Relaxed structures: I4/mmm Sr4P2O(101) on P42/mnm SnO2(100)

2 cells of Sr4P2O(101) on 5 of SnO2(100), with [010] along [010]; the film is strained by −0.9% and −3.8% in the plane and +1.3% along its normal. The learned potential PET-MAD placed the film on the substrate, for up to three pairs of terminations. DFT then relaxed up to 6 Å on each side of the interface, with the rest of the substrate held and the rest of the film rigid, and the same atoms of each slab alone.

The interface (90 O, 20 P, 40 Sn and 40 Sr atoms), relaxed in r2SCAN+rVV10:
190
Lattice="0 4.7519 0 -16.0241 0 0 0 0 56" pbc="T T F"
O -12.82 1.725 6.778
O -9.615 1.725 6.778
O -6.41 1.725 6.778
O -3.206 1.725 6.778
O -0.001 1.725 6.778
Sn -14.423 2.321 7.812
Sn -11.218 2.321 7.812
Sn -8.013 2.321 7.812
Sn -4.808 2.321 7.812
Sn -1.603 2.321 7.812
O -12.819 3.425 8.671
O -9.614 3.425 8.671
O -6.41 3.425 8.671
O -3.205 3.425 8.671
O 0 3.425 8.671
O -14.423 0.973 9.329
O -11.218 0.973 9.329
O -8.013 0.973 9.329
O -4.809 0.973 9.329
O -1.604 0.973 9.329
Sn -12.821 0.005 10.214
Sn -9.616 0.005 10.214
Sn -6.411 0.005 10.214
Sn -3.206 0.005 10.214
Sn -0.001 0.005 10.214
O -14.423 3.822 11.121
O -11.218 3.822 11.121
O -8.013 3.822 11.121
O -4.809 3.822 11.121
O -1.604 3.822 11.121
O -12.819 1.451 11.673
O -9.614 1.451 11.673
O -6.41 1.451 11.673
O -3.205 1.451 11.673
O 0 1.451 11.673
Sn -14.422 2.376 12.586
Sn -11.217 2.376 12.586
Sn -8.012 2.376 12.586
Sn -4.807 2.376 12.586
Sn -1.602 2.376 12.586
O -12.819 3.3 13.509
O -9.614 3.3 13.509
O -6.41 3.3 13.509
O -3.205 3.3 13.509
O 0 3.3 13.509
O -14.422 0.923 14.038
O -11.217 0.923 14.038
O -8.012 0.923 14.038
O -4.807 0.923 14.038
O -1.602 0.923 14.038
Sn -12.819 0 14.962
Sn -9.614 0 14.962
Sn -6.41 0 14.962
Sn -3.205 0 14.962
Sn 0 0 14.962
O -14.422 3.828 15.885
O -11.217 3.828 15.885
O -8.012 3.828 15.885
O -4.807 3.828 15.885
O -1.602 3.828 15.885
O -12.819 1.452 16.414
O -9.614 1.452 16.414
O -6.41 1.452 16.414
O -3.205 1.452 16.414
O 0 1.452 16.414
Sn -14.422 2.376 17.338
Sn -11.217 2.376 17.338
Sn -8.012 2.376 17.338
Sn -4.807 2.376 17.338
Sn -1.602 2.376 17.338
O -12.819 3.3 18.261
O -9.614 3.3 18.261
O -6.41 3.3 18.261
O -3.205 3.3 18.261
O 0 3.3 18.261
O -14.422 0.923 18.79
O -11.217 0.923 18.79
O -8.012 0.923 18.79
O -4.807 0.923 18.79
O -1.602 0.923 18.79
Sn -12.819 0 19.714
Sn -9.614 0 19.714
Sn -6.41 0 19.714
Sn -3.205 0 19.714
Sn 0 0 19.714
O -14.42 3.84 20.64
O -11.23 3.821 20.639
O -4.815 3.817 20.65
O -1.592 3.834 20.59
O -8.008 3.811 20.666
O -15.993 1.436 21.166
O -12.82 1.438 21.206
O -6.423 1.442 21.237
O -3.249 1.403 21.204
O -9.598 1.397 21.264
Sn -1.607 2.362 21.947
Sn -14.406 2.417 22.077
Sn -11.22 2.367 22.086
Sn -7.984 2.376 22.2
Sn -4.86 2.404 22.158
O -3.142 3.342 22.862
O -0.043 3.333 22.937
O -9.654 3.35 22.961
O -12.823 3.371 23.041
O -6.414 3.379 23.148
O -1.589 1.063 23.507
O -14.439 1.078 23.608
O -4.821 1.058 23.716
O -8 1.033 23.824
O -11.242 1.12 23.752
Sn -3.182 0.008 24.237
Sn -0.028 0.015 24.323
Sn -9.614 4.683 24.429
Sn -12.898 4.74 24.548
Sn -6.36 4.629 24.91
O -4.475 3.753 25.332
O -8.22 3.701 25.473
O -14.591 4.075 25.495
O -11.244 4.172 25.618
O -1.588 4.359 25.588
Sr -11.224 2.122 27.046
Sr -3.289 4.194 27.412
P -6.1 0.441 27.514
Sr -7.927 2.734 27.692
Sr -15.785 4.317 27.723
P -13.853 1.942 27.983
P -10.095 4.609 28.941
P -2.105 1.941 28.982
Sr -12.906 4.437 29.88
Sr -4.891 2.099 29.977
Sr -15.514 2.063 30.419
O -7.363 2.315 30.383
O -15.455 4.432 30.425
Sr -7.53 4.682 30.375
Sr -10.022 2.235 31.154
Sr -1.933 4.44 31.223
P -4.817 4.562 32.209
P -12.814 2.157 32.31
Sr -6.842 2.176 32.785
Sr -14.854 4.552 32.785
P -0.827 2.202 33.374
P -8.838 4.578 33.374
Sr -3.614 2.178 34.306
Sr -11.626 4.554 34.306
Sr -14.19 2.177 35.112
O -6.177 2.177 35.111
O -14.189 4.553 35.111
Sr -6.178 4.553 35.112
Sr -8.741 2.176 35.919
Sr -0.729 4.552 35.919
P -11.527 2.153 36.85
P -3.515 4.529 36.85
Sr -5.513 2.176 37.439
Sr -13.525 4.552 37.439
P -15.521 2.202 38.028
P -7.51 4.578 38.028
Sr -2.285 2.178 38.96
Sr -10.297 4.554 38.96
Sr -12.861 2.177 39.765
O -4.848 2.177 39.765
O -12.86 4.553 39.765
Sr -4.849 4.553 39.765
Sr -7.412 2.176 40.573
Sr -15.424 4.552 40.573
P -10.198 2.153 41.504
P -2.186 4.529 41.504
Sr -4.184 2.176 42.092
Sr -12.196 4.552 42.092
P -14.193 2.202 42.682
P -6.18 4.578 42.682
Sr -0.956 2.178 43.614
Sr -8.968 4.554 43.614
Sr -11.498 2.177 44.406
O -3.471 2.176 44.403
O -11.483 4.552 44.403
Sr -3.486 4.553 44.406
Sr -6.092 2.177 45.136
Sr -14.104 4.553 45.136
P -8.903 2.175 46.193
P -0.891 4.551 46.193
Sr -3.07 2.178 46.842
Sr -11.082 4.554 46.842
P -12.952 2.179 47.122
P -4.94 4.555 47.122
Sr -15.815 2.171 47.862
Sr -7.803 4.548 47.862
O -1.909 2.175 48.991
O -9.921 4.551 48.991
Sr -10.555 2.176 49.144
Sr -2.542 4.552 49.144

The strained slab of I4/mmm Sr4P2O(101) alone (10 O, 20 P and 40 Sr atoms), relaxed in r2SCAN+rVV10:
70
Lattice="0 4.7519 0 -16.0241 0 0 0 0 35.84" pbc="T T F"
Sr -11.298 2.218 6.961
Sr -3.286 4.594 6.961
P -13.933 2.223 7.741
Sr -7.765 2.224 7.681
Sr -15.777 4.6 7.681
P -5.921 4.599 7.741
P -2.055 2.219 8.421
P -10.067 4.595 8.421
Sr -4.871 2.221 9.651
Sr -12.883 4.598 9.651
Sr -15.534 2.222 10.229
O -7.508 2.223 10.154
O -15.52 4.599 10.154
Sr -7.521 4.598 10.229
Sr -10.017 2.224 10.999
Sr -2.005 4.6 10.999
P -12.832 2.221 12.029
P -4.82 4.597 12.029
Sr -6.877 2.217 12.542
Sr -14.889 4.593 12.542
P -0.861 2.243 13.132
P -8.873 4.619 13.132
Sr -3.649 2.219 14.064
Sr -11.661 4.595 14.064
Sr -14.225 2.218 14.869
O -6.212 2.218 14.869
O -14.224 4.594 14.869
Sr -6.213 4.594 14.869
Sr -8.776 2.217 15.676
Sr -0.764 4.593 15.676
P -11.562 2.194 16.607
P -3.55 4.57 16.607
Sr -5.548 2.217 17.196
Sr -13.56 4.593 17.196
P -15.556 2.243 17.785
P -7.544 4.619 17.785
Sr -2.32 2.219 18.717
Sr -10.332 4.595 18.717
Sr -12.896 2.218 19.523
O -4.883 2.218 19.522
O -12.895 4.594 19.522
Sr -4.884 4.594 19.523
Sr -7.447 2.217 20.33
Sr -15.459 4.593 20.33
P -10.233 2.194 21.261
P -2.221 4.57 21.261
Sr -4.219 2.217 21.85
Sr -12.231 4.593 21.85
P -14.227 2.243 22.439
P -6.215 4.619 22.439
Sr -0.991 2.219 23.371
Sr -9.003 4.595 23.371
Sr -11.533 2.218 24.164
O -3.506 2.217 24.16
O -11.518 4.593 24.16
Sr -3.521 4.594 24.164
Sr -6.127 2.218 24.893
Sr -14.139 4.594 24.893
P -8.938 2.216 25.95
P -0.926 4.592 25.95
Sr -3.105 2.219 26.599
Sr -11.117 4.595 26.599
P -12.987 2.22 26.879
P -4.975 4.596 26.879
Sr -15.85 2.212 27.62
Sr -7.838 4.588 27.62
O -1.944 2.216 28.749
O -9.956 4.591 28.749
Sr -10.589 2.217 28.902
Sr -2.577 4.593 28.902

The interface (90 O, 20 P, 40 Sn and 40 Sr atoms), relaxed in r2SCAN+rVV10:
190
Lattice="0 4.7519 0 -16.0241 0 0 0 0 56" pbc="T T F"
O -12.82 1.725 6.516
O -9.615 1.725 6.516
O -6.41 1.725 6.516
O -3.206 1.725 6.516
O -0.001 1.725 6.516
Sn -14.423 2.321 7.55
Sn -11.218 2.321 7.55
Sn -8.013 2.321 7.55
Sn -4.808 2.321 7.55
Sn -1.603 2.321 7.55
O -12.819 3.425 8.41
O -9.614 3.425 8.41
O -6.41 3.425 8.41
O -3.205 3.425 8.41
O 0 3.425 8.41
O -14.423 0.973 9.068
O -11.218 0.973 9.068
O -8.013 0.973 9.068
O -4.809 0.973 9.068
O -1.604 0.973 9.068
Sn -12.821 0.005 9.952
Sn -9.616 0.005 9.952
Sn -6.411 0.005 9.952
Sn -3.206 0.005 9.952
Sn -0.001 0.005 9.952
O -14.423 3.822 10.86
O -11.218 3.822 10.86
O -8.013 3.822 10.86
O -4.809 3.822 10.86
O -1.604 3.822 10.86
O -12.819 1.451 11.411
O -9.614 1.451 11.411
O -6.41 1.451 11.411
O -3.205 1.451 11.411
O 0 1.451 11.411
Sn -14.422 2.376 12.324
Sn -11.217 2.376 12.324
Sn -8.012 2.376 12.324
Sn -4.807 2.376 12.324
Sn -1.602 2.376 12.324
O -12.819 3.3 13.248
O -9.614 3.3 13.248
O -6.41 3.3 13.248
O -3.205 3.3 13.248
O 0 3.3 13.248
O -14.422 0.923 13.777
O -11.217 0.923 13.777
O -8.012 0.923 13.777
O -4.807 0.923 13.777
O -1.602 0.923 13.777
Sn -12.819 0 14.7
Sn -9.614 0 14.7
Sn -6.41 0 14.7
Sn -3.205 0 14.7
Sn 0 0 14.7
O -14.422 3.828 15.624
O -11.217 3.828 15.624
O -8.012 3.828 15.624
O -4.807 3.828 15.624
O -1.602 3.828 15.624
O -12.819 1.452 16.152
O -9.614 1.452 16.152
O -6.41 1.452 16.152
O -3.205 1.452 16.152
O 0 1.452 16.152
Sn -14.422 2.376 17.076
Sn -11.217 2.376 17.076
Sn -8.012 2.376 17.076
Sn -4.807 2.376 17.076
Sn -1.602 2.376 17.076
O -12.819 3.3 18
O -9.614 3.3 18
O -6.41 3.3 18
O -3.205 3.3 18
O 0 3.3 18
O -14.422 0.923 18.529
O -11.217 0.923 18.529
O -8.012 0.923 18.529
O -4.807 0.923 18.529
O -1.602 0.923 18.529
Sn -12.819 0 19.452
Sn -9.614 0 19.452
Sn -6.41 0 19.452
Sn -3.205 0 19.452
Sn 0 0 19.452
O -14.429 3.82 20.398
O -11.21 3.831 20.377
O -1.608 3.833 20.409
O -8.009 3.851 20.386
O -4.806 3.852 20.398
O -6.403 1.448 20.915
O -9.62 1.452 20.899
O -3.185 1.453 20.932
O -16.022 1.425 20.979
O -12.841 1.414 20.961
Sn -11.22 2.367 21.799
Sn -8.02 2.386 21.778
Sn -4.787 2.385 21.8
Sn -14.437 2.38 21.883
Sn -1.596 2.376 21.875
O -12.789 3.345 22.699
O -9.609 3.32 22.747
O -6.413 3.294 22.746
O -3.217 3.311 22.831
O -0.026 3.343 22.818
O -8.042 1.027 23.28
O -4.794 1.023 23.31
O -11.202 1.047 23.369
O -1.609 1.024 23.459
O -14.407 1.067 23.518
Sn -6.427 0.024 24.076
Sn -12.782 4.67 24.199
Sn -9.621 4.714 24.2
Sn -3.229 4.719 24.285
Sn -16.019 4.692 24.361
O -14.346 3.767 25.101
O -11.185 4.121 25.332
O -7.986 4.285 25.318
O -4.927 4.304 25.379
O -1.664 4.197 25.511
Sr -14.555 2.695 27.25
Sr -6.575 4.67 27.372
O -15.356 0.391 27.471
O -7.302 2.282 27.714
Sr -1.583 0.124 28.154
Sr -9.493 2.442 28.497
P -12.36 2.6 29.533
P -4.25 0.064 29.606
Sr -14.391 0.264 29.71
Sr -6.246 2.4 29.796
P -0.356 2.654 30.298
P -8.385 0.031 30.439
Sr -11.223 0.171 31.396
Sr -3.132 2.478 31.389
Sr -5.782 0.1 32.209
O -13.876 0.19 32.198
O -5.851 2.475 32.244
Sr -13.819 2.563 32.172
Sr -0.32 0.141 32.99
Sr -8.332 2.517 32.99
P -3.106 0.118 33.921
P -11.118 2.494 33.921
Sr -13.116 0.142 34.509
Sr -5.104 2.518 34.509
P -7.1 0.168 35.099
P -15.112 2.543 35.099
Sr -9.888 0.143 36.031
Sr -1.876 2.519 36.031
O -12.451 0.142 36.836
Sr -4.44 0.142 36.836
Sr -12.452 2.518 36.836
O -4.439 2.518 36.836
Sr -15.015 0.141 37.643
Sr -7.003 2.517 37.643
P -1.777 0.118 38.574
P -9.789 2.494 38.574
Sr -11.787 0.142 39.163
Sr -3.775 2.518 39.163
P -5.771 0.168 39.752
P -13.783 2.543 39.752
Sr -8.559 0.143 40.684
Sr -0.547 2.519 40.684
O -11.122 0.142 41.489
Sr -3.111 0.142 41.49
Sr -11.123 2.518 41.49
O -3.11 2.518 41.489
Sr -13.686 0.141 42.297
Sr -5.674 2.517 42.297
P -0.448 0.118 43.228
P -8.46 2.494 43.228
Sr -10.458 0.142 43.817
Sr -2.446 2.518 43.817
P -4.442 0.168 44.406
P -12.454 2.543 44.406
Sr -7.293 0.142 45.392
Sr -15.305 2.518 45.392
Sr -1.76 0.143 46.146
Sr -9.773 2.519 46.146
O -9.771 0.142 46.206
O -1.759 2.518 46.206
Sr -12.423 0.143 46.739
Sr -4.411 2.519 46.739
P -15.234 0.139 47.95
P -7.222 2.515 47.95
P -3.357 0.146 48.647
P -11.369 2.522 48.647
Sr -9.524 0.146 48.721
Sr -1.511 2.522 48.721
Sr -5.989 0.138 49.441
Sr -14.001 2.514 49.441

The strained slab of I4/mmm Sr4P2O(101) alone (10 O, 20 P and 40 Sr atoms), relaxed in r2SCAN+rVV10:
70
Lattice="0 4.7519 0 -16.0241 0 0 0 0 35.84" pbc="T T F"
Sr -6.796 0.168 6.964
Sr -14.807 2.545 6.963
O -15.448 0.169 7.06
O -7.436 2.543 7.061
Sr -1.519 0.169 8.26
Sr -9.531 2.543 8.261
P -4.38 0.168 8.932
P -12.392 2.545 8.931
Sr -14.241 0.17 9.225
Sr -6.229 2.545 9.225
P -8.402 0.167 9.9
P -0.39 2.545 9.9
Sr -11.223 0.168 10.951
Sr -3.211 2.545 10.951
O -13.816 0.17 11.654
Sr -5.814 0.17 11.657
Sr -13.826 2.546 11.657
O -5.805 2.546 11.654
Sr -0.33 0.171 12.46
Sr -8.342 2.547 12.46
P -3.116 0.148 13.391
P -11.128 2.524 13.391
Sr -13.126 0.172 13.979
Sr -5.114 2.548 13.979
P -7.11 0.198 14.569
P -15.123 2.574 14.569
Sr -9.898 0.173 15.501
Sr -1.886 2.55 15.501
O -12.461 0.172 16.306
Sr -4.45 0.172 16.306
Sr -12.462 2.548 16.306
O -4.449 2.548 16.306
Sr -15.025 0.171 17.114
Sr -7.013 2.547 17.114
P -1.787 0.148 18.044
P -9.799 2.524 18.044
Sr -11.797 0.172 18.633
Sr -3.785 2.548 18.633
P -5.781 0.198 19.223
P -13.793 2.574 19.223
Sr -8.569 0.173 20.154
Sr -0.557 2.55 20.154
O -11.132 0.172 20.96
Sr -3.121 0.172 20.96
Sr -11.133 2.548 20.96
O -3.12 2.548 20.96
Sr -13.696 0.171 21.767
Sr -5.684 2.547 21.767
P -0.458 0.148 22.698
P -8.47 2.524 22.698
Sr -10.468 0.172 23.287
Sr -2.456 2.548 23.287
P -4.452 0.198 23.876
P -12.464 2.574 23.876
Sr -7.303 0.172 24.862
Sr -15.315 2.548 24.862
Sr -1.77 0.173 25.616
Sr -9.783 2.549 25.616
O -9.782 0.172 25.676
O -1.77 2.548 25.676
Sr -12.433 0.173 26.209
Sr -4.421 2.549 26.209
P -15.244 0.169 27.421
P -7.232 2.545 27.421
P -3.367 0.176 28.117
P -11.38 2.552 28.117
Sr -9.534 0.176 28.191
Sr -1.522 2.552 28.191
Sr -5.999 0.168 28.911
Sr -14.011 2.544 28.911
